Relaxed structures: Fm-3m PtSn2(110) on Fm-3m TiN(100)

3 cells of PtSn2(110) on 10 of TiN(100), with [001] along [01-3]; the film is strained by +3.7% and −2.2% in the plane and −0.2% along its normal. The learned potential PET-MAD placed the film on the substrate, for up to three pairs of terminations. DFT then relaxed up to 6 Å on each side of the interface, with the rest of the substrate held and the rest of the film rigid, and the same atoms of each slab alone.

The interface (60 N, 18 Pt, 36 Sn and 60 Ti atoms), relaxed in r2SCAN+rVV10:
174
Lattice="2.9929 5.9858 0 -11.9716 5.9858 0 0 0 38.4" pbc="T T F"
N -5.984 2.993 6.78
N -2.991 2.993 6.78
N 0.001 2.992 6.78
N -11.97 5.985 6.78
N -8.977 5.985 6.78
N -5.984 5.985 6.78
N -2.991 5.985 6.78
N 0.001 5.985 6.78
N -8.977 8.978 6.78
N -5.984 8.978 6.78
Ti -1.496 1.494 6.963
Ti -7.482 4.487 6.963
Ti -4.489 4.487 6.963
Ti -1.496 4.487 6.963
Ti 1.497 4.487 6.963
Ti -10.475 7.48 6.963
Ti -7.482 7.48 6.963
Ti -4.489 7.48 6.963
Ti -1.496 7.48 6.963
Ti -7.482 10.473 6.963
N -1.497 1.495 8.944
N -7.482 4.488 8.944
N -4.49 4.488 8.944
N -1.497 4.488 8.944
N 1.496 4.488 8.944
N -10.475 7.48 8.944
N -7.482 7.48 8.944
N -4.49 7.48 8.944
N -1.497 7.48 8.944
N -7.482 10.473 8.944
Ti -2.995 2.991 8.964
Ti -0.002 2.991 8.964
Ti -8.981 5.984 8.964
Ti -5.988 5.984 8.964
Ti -2.995 5.984 8.964
Ti -0.002 5.984 8.964
Ti 2.991 5.984 8.964
Ti -8.981 8.977 8.964
Ti -5.988 8.977 8.964
Ti -2.995 8.977 8.964
Ti -1.499 1.496 11.044
Ti -7.485 4.489 11.044
Ti -4.492 4.489 11.044
Ti -1.499 4.489 11.044
Ti 1.494 4.489 11.044
Ti -10.478 7.482 11.044
Ti -7.485 7.482 11.044
Ti -4.492 7.482 11.044
Ti -1.499 7.482 11.044
Ti -7.485 10.475 11.044
N -2.993 2.992 11.074
N 0 2.992 11.074
N -8.979 5.984 11.074
N -5.986 5.984 11.074
N -2.993 5.984 11.074
N 0 5.984 11.074
N 2.992 5.984 11.074
N -8.979 8.977 11.074
N -5.986 8.977 11.074
N -2.993 8.977 11.074
N -1.497 1.494 13.143
N -4.494 4.49 13.145
N -1.5 4.489 13.142
N 1.495 4.486 13.149
N -1.501 7.484 13.145
Ti -2.998 2.992 13.181
Ti 0.001 2.987 13.188
N -7.486 4.488 13.154
Ti -8.978 5.986 13.188
Ti -5.991 5.988 13.192
Ti -2.994 5.987 13.187
Ti -0.002 5.99 13.18
Ti 2.991 5.979 13.188
N -10.478 7.476 13.157
N -7.486 7.48 13.157
N -4.492 7.484 13.151
Ti -8.98 8.973 13.192
Ti -5.992 8.975 13.192
Ti -2.999 8.98 13.185
N -7.484 10.475 13.153
Ti -1.511 1.489 15.249
N -5.987 2.995 15.326
N -2.995 2.998 15.292
N -0.002 2.982 15.306
Ti -7.488 4.492 15.286
Ti -4.504 4.487 15.263
Ti -1.49 4.484 15.257
Ti 1.489 4.482 15.269
N -8.981 5.978 15.338
N -5.988 5.988 15.303
N -2.995 5.987 15.301
N -0.005 5.984 15.299
N 2.988 5.978 15.311
Ti -10.466 7.469 15.288
Ti -7.491 7.481 15.286
Ti -4.491 7.495 15.276
Ti -1.494 7.492 15.263
N -8.984 8.974 15.318
N -5.988 8.975 15.316
Ti -7.48 10.463 15.284
N -1.508 1.496 17.346
Ti -2.997 3.017 17.329
Ti -0.024 2.982 17.315
N -1.483 4.483 17.339
Ti -5.97 5.994 17.343
Ti -2.977 5.982 17.303
Ti -0.007 5.984 17.344
Ti 2.945 5.977 17.348
N -1.491 7.502 17.341
N -7.474 4.478 17.36
N -4.477 4.506 17.356
N 1.456 4.487 17.361
Ti -8.98 5.968 17.424
N -10.496 7.453 17.371
N -7.493 7.491 17.406
N -4.467 7.457 17.373
Ti -8.99 8.985 17.374
Ti -5.995 8.983 17.366
Ti -2.982 8.972 17.406
N -7.484 10.463 17.356
Sn -10.442 7.681 20.039
Sn -1.079 6.586 20.148
Sn -6.516 5.584 20.171
Sn -5.078 8.69 20.167
Sn -8.955 10.556 20.168
Pt -1.205 1.099 20.273
Sn -2.629 3.555 20.251
Pt -5.385 3.042 20.417
Pt -9.23 5.241 20.387
Sn -0.52 2.596 22.427
Sn 0.946 5.634 22.409
Sn -4.561 4.619 22.459
Pt -1.786 5.072 22.492
Sn -8.504 6.694 22.486
Pt -5.782 7.145 22.474
Sn -3.061 7.535 22.497
Pt -9.777 9.145 22.541
Sn -7.016 9.65 22.462
Pt -1.292 1.135 24.728
Pt -5.283 3.131 24.728
Sn -2.532 3.644 24.728
Pt -9.273 5.126 24.728
Sn -6.523 5.639 24.728
Sn -1.051 6.607 24.726
Sn -10.513 7.634 24.728
Sn -5.041 8.602 24.726
Sn -9.032 10.598 24.726
Sn -0.552 2.616 27.003
Sn -4.543 4.612 27.003
Pt -1.791 5.126 27.005
Sn 0.96 5.639 27.005
Sn -8.533 6.607 27.003
Pt -5.781 7.121 27.005
Sn -3.031 7.634 27.005
Pt -9.772 9.116 27.005
Sn -7.021 9.63 27.005
Pt -1.292 1.139 29.205
Pt -5.283 3.135 29.205
Pt -9.274 5.13 29.205
Sn -2.548 3.616 29.289
Sn -6.538 5.611 29.289
Sn -1.034 6.645 29.286
Sn -10.529 7.607 29.289
Sn -5.024 8.64 29.286
Sn -9.015 10.636 29.286
Pt -1.787 5.134 31.332
Pt -5.777 7.129 31.332
Pt -9.768 9.124 31.332
Sn -0.551 2.621 31.634
Sn -4.541 4.616 31.634
Sn 0.965 5.65 31.63
Sn -8.532 6.611 31.634
Sn -3.026 7.645 31.63
Sn -7.017 9.64 31.63

The strained slab of Fm-3m PtSn2(110) alone (18 Pt and 36 Sn atoms), relaxed in r2SCAN+rVV10:
54
Lattice="2.9929 5.9858 0 -11.9716 5.9858 0 0 0 25.6" pbc="T T F"
Sn -2.535 3.656 7.028
Sn -6.526 5.652 7.028
Sn -1.07 6.585 7.029
Sn -10.516 7.647 7.028
Sn -5.061 8.58 7.029
Sn -9.052 10.576 7.03
Pt -1.304 1.131 7.369
Pt -5.294 3.126 7.368
Pt -9.285 5.121 7.368
Sn -0.541 2.654 9.38
Sn -4.532 4.65 9.38
Sn 0.926 5.59 9.379
Sn -8.522 6.646 9.38
Sn -3.064 7.585 9.379
Sn -7.055 9.581 9.379
Pt -1.803 5.119 9.473
Pt -5.794 7.114 9.473
Pt -9.784 9.11 9.473
Pt -1.303 1.128 11.661
Pt -5.294 3.123 11.661
Sn -2.544 3.637 11.661
Pt -9.285 5.119 11.661
Sn -6.534 5.632 11.661
Sn -1.062 6.6 11.659
Sn -10.525 7.627 11.661
Sn -5.053 8.595 11.659
Sn -9.043 10.59 11.659
Sn -0.563 2.609 13.936
Sn -4.554 4.604 13.936
Pt -1.802 5.119 13.938
Sn 0.948 5.632 13.938
Sn -8.545 6.6 13.936
Pt -5.793 7.114 13.938
Sn -3.042 7.627 13.938
Pt -9.783 9.109 13.938
Sn -7.033 9.623 13.938
Pt -1.304 1.132 16.138
Pt -5.294 3.127 16.138
Pt -9.285 5.123 16.138
Sn -2.559 3.609 16.222
Sn -6.55 5.604 16.222
Sn -1.045 6.638 16.219
Sn -10.54 7.599 16.222
Sn -5.036 8.633 16.219
Sn -9.026 10.629 16.219
Pt -1.798 5.126 18.265
Pt -5.789 7.122 18.265
Pt -9.779 9.117 18.265
Sn -0.562 2.614 18.567
Sn -4.553 4.609 18.567
Sn 0.953 5.643 18.563
Sn -8.543 6.604 18.567
Sn -3.037 7.638 18.563
Sn -7.028 9.633 18.563
